Orthorhombic BeHgPbSe4 from first principles

BeHgPbSe4 was modelled from BeHgGeSe4 (I-4; itself a constructed crystal) by replacing Ge by Pb, then rearranging the Pb and Hg atoms into a pattern of space group Aem2.

r2SCAN: meta-GGA DFT (VASP), gave the structure
PBEsol: plane-wave DFT (Quantum ESPRESSO), relaxed for itself
MACE-MPA-0: machine-learned potential, relaxed for itself

Computing times, on virtual CPUs of a shared Intel Xeon server
Method | k-points | One run
r2SCAN (VASP) | 5×5×4 | not given
PBEsol (Quantum ESPRESSO) | 5×5×4 | 3.1 min on 8 CPUs
TM (VASP) | 5×5×4 | not given
MACE-MPA-0 | n/a | under 1 s on 1 CPU
One run is the wall time to compute the 14-atom cell from scratch, at fixed geometry with those k-points, plus any analysis of its bands, orbitals and charges, which differs between methods.

Property | Method and value
Formation energy (eV/atom) | r2SCAN gives −0.354, PBEsol gives −0.254, MACE-MPA-0 gives −0.276
Volume per atom (Å³) | r2SCAN gives 27.26, PBEsol gives 26.12, MACE-MPA-0 gives 28.28
Bulk modulus (GPa) | MACE-MPA-0 gives 20

It has no band gap in r2SCAN.

At 0 K, MACE-MPA-0 finds no imaginary vibration in a supercell of 56 atoms. In r2SCAN another ordering, of space group C2, lies 31 meV/atom lower.

Orthorhombic, Aem2 (No. 39), with a = 8.418 Å, b = 8.465 Å, c = 10.711 Å
Be 4c (0.745, 1/4, 0.2497)
Pb 4a (0, 0, 0.4885)
Hg 4b (1/2, 0, 0.0137)
Se 4c (0.014, 1/4, 0.6490), 4c (0.512, 1/4, 0.1591), 8d (0.744, 0.014, 0.3450)

Be has 4 Se at 2.19 to 2.30 Å; Hg has 4 Se at 2.63 to 2.74 Å; Pb has 4 Se at 2.65 to 2.73 Å.